Relaxed structures from a DFT study of Y on Si's site in SiC (P63mc); 4H polytype, on the Si site with 4 C at 1.88 to 1.89 Å

They can include metastable forms, forms that only their symmetry keeps from distorting, and reference structures, such as a clean host or a free molecule. Many lattices were held, and may come from another functional. Learned potentials proposed many of the starting structures, and made any amorphous part.

A supercell with the defect (80 C, 79 Si and 1 Y atoms, charge -1), relaxed in r2SCAN:
160
Lattice="-6.1558 10.6622 0 7.6948 -2.6655 -10.0772 -12.3116 -5.3311 0" pbc="T T T"
Si -6.151 -5.302 -10.073
Si -3.109 -5.328 -10.076
Si -9.2 -0.001 -10.075
Si -6.162 -0.03 -10.074
Si 0.004 0 -10.074
Si 4.61 2.654 -10.075
C -6.157 -5.323 -8.184
C -3.085 -5.331 -8.187
C -7.697 -2.669 -8.185
C -4.618 -2.663 -8.188
C -1.539 -2.666 -8.19
C 1.541 -2.667 -8.193
C 4.619 -2.666 -8.192
C -9.227 -0.001 -8.186
C -6.157 -0.007 -8.185
C -3.077 0.002 -8.188
C 0.003 0.002 -8.185
C 3.075 -0.003 -8.193
C -10.771 2.666 -8.19
C -7.694 2.665 -8.196
C -4.617 2.667 -8.198
C -1.539 2.67 -8.193
C 1.537 2.668 -8.191
C -6.157 5.33 -8.198
C 0.002 5.333 -8.19
C -3.077 5.332 -7.912
Si -4.621 -6.221 -7.558
Si -6.154 -3.55 -7.551
Si -3.081 -3.552 -7.556
Si 0.005 -3.558 -7.565
Si -7.696 -0.891 -7.554
Si -4.615 -0.89 -7.554
Si -1.537 -0.887 -7.562
Si 1.537 -0.893 -7.558
Si 4.614 -0.892 -7.563
Si -9.232 1.777 -7.56
Si -6.153 1.778 -7.566
Si -3.078 1.786 -7.564
Si -0.004 1.779 -7.558
Si 3.072 1.773 -7.563
Si -7.692 4.444 -7.567
Si 1.539 4.446 -7.558
Si -0.002 7.107 -7.558
Si -4.619 4.442 -7.516
Si -1.537 4.444 -7.512
Si -3.077 7.109 -7.514
C -7.701 -6.219 -5.671
C -9.243 -3.559 -5.672
C -3.081 -3.551 -5.659
C -6.153 -3.55 -5.655
C -10.768 -0.888 -5.661
C -7.696 -0.89 -5.665
C -4.615 -0.89 -5.658
C -1.539 -0.888 -5.669
C 1.534 -0.888 -5.661
C -12.313 1.777 -5.658
C -9.234 1.777 -5.664
C -6.158 1.778 -5.675
C -3.079 1.788 -5.67
C -0.002 1.775 -5.662
C -10.776 4.441 -5.667
C -7.695 4.441 -5.676
C -6.147 7.103 -5.67
C -4.643 4.427 -5.625
C -1.511 4.431 -5.621
C -3.076 7.138 -5.622
Si -6.165 -5.335 -5.052
Si -7.706 -2.671 -5.05
Si -1.528 -2.67 -5.053
Si -6.156 0.007 -5.052
Si -3.076 0.013 -5.052
Si -9.228 5.327 -5.054
Si -3.078 5.331 -5.055
Si -4.615 -2.663 -5.004
Si -12.303 0 -5.023
Si -9.231 0 -5.037
Si -0.003 0 -5.038
Si 3.073 -0.003 -5.041
Si -13.849 2.672 -5.026
Si -10.773 2.666 -5.037
Si -7.693 2.667 -5.044
Si -4.623 2.662 -5.029
Si -1.535 2.664 -5.025
Si 1.535 2.664 -5.04
Si -6.162 5.328 -5.029
Si -4.617 8.002 -5.025
C -9.239 -5.336 -3.153
C -10.782 -2.666 -3.153
C -7.72 -2.677 -3.18
C -6.157 0.02 -3.181
C -3.073 0.024 -3.181
C -7.692 2.666 -3.159
C -12.331 5.314 -3.181
C -9.215 5.319 -3.183
C -3.078 5.328 -3.154
C -7.671 7.988 -3.181
C -4.616 -2.665 -3.087
C -12.305 0.005 -3.138
C -9.232 0 -3.147
C -0.003 -0.002 -3.147
C -13.846 2.661 -3.143
C -10.769 2.667 -3.147
C -4.617 2.661 -3.143
C -1.539 2.666 -3.143
C -6.157 5.332 -3.144
C -4.614 7.996 -3.142
Si -10.775 -4.443 -2.519
Si -7.695 -4.445 -2.531
Si -12.316 -1.773 -2.515
Si -9.245 -1.78 -2.517
Si -6.219 -1.744 -2.541
Si -3.01 -1.739 -2.541
Si -13.854 0.883 -2.517
Si -10.769 0.892 -2.511
Si -7.692 0.895 -2.518
Si -4.615 0.883 -2.527
Si -1.536 0.896 -2.511
Si -15.384 3.549 -2.517
Si -12.313 3.546 -2.512
Si -9.224 3.552 -2.518
Si -6.155 3.553 -2.519
Si -3.08 3.554 -2.519
Si -10.772 6.146 -2.543
Si -7.696 6.222 -2.528
Si -4.614 6.217 -2.519
Si -6.146 8.882 -2.512
C -6.443 -1.619 -0.745
C -2.778 -1.606 -0.746
C -10.775 5.886 -0.747
C -10.768 -4.439 -0.625
C -12.323 -1.759 -0.622
C -9.301 -1.779 -0.624
C -13.863 0.868 -0.622
C -10.775 0.89 -0.62
C -7.716 0.929 -0.623
C -4.615 0.877 -0.631
C -1.503 0.948 -0.618
C -12.339 3.494 -0.619
C -9.206 3.514 -0.623
C -15.368 3.551 -0.623
C -6.153 3.556 -0.624
C -3.086 3.551 -0.622
C -13.845 6.22 -0.636
C -7.698 6.226 -0.631
C -4.613 6.218 -0.621
C -6.084 8.885 -0.619
Y -10.767 7.995 -0.082
Si -12.301 -5.327 -0.003
Si -7.753 -2.645 -0.022
Si -12.313 0.006 0
Si -9.24 0.002 -0.004
Si -6.199 0.026 -0.018
Si -3.024 0.037 -0.017
Si -10.769 2.661 -0.002
Si -4.62 2.658 -0.005
Si -15.383 5.331 -0.007
Si -12.32 5.267 -0.021
Si -9.228 5.279 -0.018
Si -6.158 5.335 -0.004
Si -7.633 8.023 -0.016
